Relaxed surfaces of NdMo6As2Te6 (R-3)

Miller indices refer to the conventional cell with roughly a = 10.0 Å, c = 12.0 Å. A slab's termination, or an adsorbate's site, needn't be the most stable one. Unless it was free, the lattice is the bulk crystal's, which may come from another functional.

A (10-11) slab (8 As, 24 Mo, 4 Nd and 24 Te atoms), relaxed in RPBE:
60
Lattice="7.1803 0 0 -0.1229 14.3602 0 0 0 29.8796" pbc="T T F"
Te 3.081 2.044 8.283
Te 2.827 8.681 8.639
As 1.817 12.175 9.145
Nd 0.799 0.358 9.404
Te 6.505 3.061 9.416
As 1.902 5.528 9.395
Mo 3.958 11.014 9.523
Mo 4.039 4.263 9.585
Te 6.387 9.793 9.589
Te 5.171 13.403 10.278
Te 5.498 6.365 10.563
Mo 1.933 3.233 10.728
Mo 1.773 10.165 10.767
Mo 4.288 1.783 10.873
Mo 4.136 8.808 11.1
Mo 2.885 12.414 11.585
Mo 3.087 5.345 11.725
Mo 5.48 3.944 11.941
Mo 5.32 11.062 11.902
Te 1.928 0.722 12.202
Te 1.723 7.852 12.215
As 5.535 1.606 13.06
Mo 3.345 2.962 13.115
Te 0.741 11.483 13.135
Te 0.893 4.285 13.177
Mo 3.16 10.109 13.187
As 5.436 8.92 13.306
Te 4.248 12.598 14.03
Te 4.458 5.376 14.149
Nd 0.139 7.192 14.934
Nd 6.98 14.227 14.945
Te 2.784 1.682 15.73
Te 2.871 8.821 15.849
As 1.683 12.498 16.574
Te 6.348 2.773 16.703
Te 6.378 9.935 16.745
Mo 3.959 11.309 16.693
Mo 3.897 4.096 16.764
As 1.707 5.452 16.82
Te 5.314 6.336 17.678
Te 5.395 13.567 17.665
Mo 1.762 3.114 17.938
Mo 1.799 10.356 17.977
Mo 4.155 1.713 18.155
Mo 4.234 9.004 18.295
Mo 2.983 12.611 18.779
Mo 2.953 5.275 19.007
Mo 5.346 11.254 19.113
Mo 5.309 3.825 19.152
Te 1.744 0.693 19.317
Te 1.948 8.015 19.602
Mo 3.203 2.795 20.295
Te 0.732 11.626 20.29
Mo 3.161 10.404 20.356
As 5.34 1.531 20.484
Te 0.737 3.997 20.463
Nd 6.442 6.701 20.475
As 5.302 9.243 20.735
Te 4.292 12.738 21.241
Te 4.161 5.014 21.597

A (10-11) slab with H added as an adsorbate (8 As, 1 H, 24 Mo, 4 Nd and 24 Te atoms), relaxed in RPBE with the first 45 atoms held:
61
Lattice="7.1803 0 0 -0.1229 14.3602 0 0 0 29.8796" pbc="T T F"
Te 3.081 2.044 7.033
Te 2.827 8.681 7.389
As 1.817 12.175 7.895
As 1.902 5.528 8.145
Nd 0.799 0.358 8.154
Te 6.505 3.061 8.166
Mo 4.039 4.263 8.335
Te 6.387 9.793 8.339
Mo 3.958 11.014 8.273
Te 5.171 13.403 9.028
Te 5.498 6.365 9.313
Mo 1.933 3.233 9.478
Mo 1.773 10.165 9.517
Mo 4.288 1.783 9.623
Mo 4.136 8.808 9.85
Mo 2.885 12.414 10.335
Mo 3.087 5.345 10.475
Mo 5.48 3.944 10.691
Mo 5.32 11.062 10.652
Te 1.928 0.722 10.952
Te 1.723 7.852 10.965
As 5.535 1.606 11.81
Mo 3.345 2.962 11.865
Te 0.893 4.285 11.927
Mo 3.16 10.109 11.937
Te 0.741 11.483 11.885
As 5.436 8.92 12.056
Te 4.248 12.598 12.78
Te 4.458 5.376 12.899
Nd 0.139 7.192 13.684
Nd 6.98 14.227 13.695
Te 2.784 1.682 14.48
Te 2.871 8.821 14.599
As 1.683 12.498 15.324
Mo 3.959 11.309 15.443
Te 6.348 2.773 15.453
Mo 3.897 4.096 15.514
Te 6.378 9.935 15.495
As 1.707 5.452 15.57
Te 5.314 6.336 16.428
Te 5.395 13.567 16.415
Mo 1.762 3.114 16.688
Mo 1.799 10.356 16.727
Mo 4.155 1.713 16.905
Mo 4.234 9.004 17.045
Mo 2.981 12.607 17.539
Mo 2.954 5.274 17.769
Mo 5.311 3.847 17.929
Mo 5.349 11.255 17.869
Te 1.764 0.696 18.088
Te 1.949 8.017 18.353
Mo 3.164 2.833 19.028
Te 0.731 11.628 19.041
As 5.49 1.523 19.125
Mo 3.153 10.402 19.106
Te 0.759 4.051 19.214
Nd 6.434 6.73 19.221
As 5.298 9.257 19.493
Te 4.293 12.711 20.006
H 4.246 1.718 20.206
Te 4.175 5.009 20.355

A (10-11) slab with H added as an adsorbate (8 As, 1 H, 24 Mo, 4 Nd and 24 Te atoms), relaxed in RPBE with the first 45 atoms held:
61
Lattice="7.1803 0 0 -0.1229 14.3602 0 0 0 29.8796" pbc="T T F"
Te 3.081 2.044 7.033
Te 2.827 8.681 7.389
As 1.817 12.175 7.895
As 1.902 5.528 8.145
Nd 0.799 0.358 8.154
Te 6.505 3.061 8.166
Mo 4.039 4.263 8.335
Te 6.387 9.793 8.339
Mo 3.958 11.014 8.273
Te 5.171 13.403 9.028
Te 5.498 6.365 9.313
Mo 1.933 3.233 9.478
Mo 1.773 10.165 9.517
Mo 4.288 1.783 9.623
Mo 4.136 8.808 9.85
Mo 2.885 12.414 10.335
Mo 3.087 5.345 10.475
Mo 5.48 3.944 10.691
Mo 5.32 11.062 10.652
Te 1.928 0.722 10.952
Te 1.723 7.852 10.965
As 5.535 1.606 11.81
Mo 3.345 2.962 11.865
Te 0.893 4.285 11.927
Mo 3.16 10.109 11.937
Te 0.741 11.483 11.885
As 5.436 8.92 12.056
Te 4.248 12.598 12.78
Te 4.458 5.376 12.899
Nd 0.139 7.192 13.684
Nd 6.98 14.227 13.695
Te 2.784 1.682 14.48
Te 2.871 8.821 14.599
As 1.683 12.498 15.324
Mo 3.959 11.309 15.443
Te 6.348 2.773 15.453
Mo 3.897 4.096 15.514
Te 6.378 9.935 15.495
As 1.707 5.452 15.57
Te 5.314 6.336 16.428
Te 5.395 13.567 16.415
Mo 1.762 3.114 16.688
Mo 1.799 10.356 16.727
Mo 4.155 1.713 16.905
Mo 4.234 9.004 17.045
Mo 2.944 12.586 17.557
Mo 2.957 5.271 17.763
Mo 5.31 3.825 17.912
Mo 5.353 11.239 17.881
Te 1.73 0.696 18.059
Te 1.934 7.994 18.316
Mo 3.195 2.794 19.047
Te 0.742 11.607 19.05
Mo 3.134 10.332 19.1
As 5.353 1.547 19.215
Te 0.747 4.011 19.212
Nd 6.425 6.691 19.235
As 5.31 9.242 19.502
Te 4.345 12.805 19.933
Te 4.154 5.006 20.362
H 3.547 11.274 20.711

A (10-11) slab with H added as an adsorbate (8 As, 1 H, 24 Mo, 4 Nd and 24 Te atoms), relaxed in RPBE with the first 45 atoms held:
61
Lattice="7.1803 0 0 -0.1229 14.3602 0 0 0 29.8796" pbc="T T F"
Te 3.081 2.044 7.033
Te 2.827 8.681 7.389
As 1.817 12.175 7.895
As 1.902 5.528 8.145
Nd 0.799 0.358 8.154
Te 6.505 3.061 8.166
Mo 4.039 4.263 8.335
Te 6.387 9.793 8.339
Mo 3.958 11.014 8.273
Te 5.171 13.403 9.028
Te 5.498 6.365 9.313
Mo 1.933 3.233 9.478
Mo 1.773 10.165 9.517
Mo 4.288 1.783 9.623
Mo 4.136 8.808 9.85
Mo 2.885 12.414 10.335
Mo 3.087 5.345 10.475
Mo 5.48 3.944 10.691
Mo 5.32 11.062 10.652
Te 1.928 0.722 10.952
Te 1.723 7.852 10.965
As 5.535 1.606 11.81
Mo 3.345 2.962 11.865
Te 0.893 4.285 11.927
Mo 3.16 10.109 11.937
Te 0.741 11.483 11.885
As 5.436 8.92 12.056
Te 4.248 12.598 12.78
Te 4.458 5.376 12.899
Nd 0.139 7.192 13.684
Nd 6.98 14.227 13.695
Te 2.784 1.682 14.48
Te 2.871 8.821 14.599
As 1.683 12.498 15.324
Mo 3.959 11.309 15.443
Te 6.348 2.773 15.453
Mo 3.897 4.096 15.514
Te 6.378 9.935 15.495
As 1.707 5.452 15.57
Te 5.314 6.336 16.428
Te 5.395 13.567 16.415
Mo 1.762 3.114 16.688
Mo 1.799 10.356 16.727
Mo 4.155 1.713 16.905
Mo 4.234 9.004 17.045
Mo 2.971 12.606 17.534
Mo 2.954 5.278 17.766
Mo 5.28 3.838 17.911
Mo 5.349 11.265 17.867
Te 1.748 0.709 18.093
Te 1.949 8.022 18.357
Te 0.729 11.639 19.036
Mo 3.141 2.87 19.055
Mo 3.14 10.413 19.091
Te 0.724 4.072 19.199
Nd 6.415 6.756 19.22
As 5.099 1.368 19.285
As 5.286 9.281 19.507
H 6.6 1.37 19.603
Te 4.34 12.763 19.981
Te 4.171 5.037 20.363
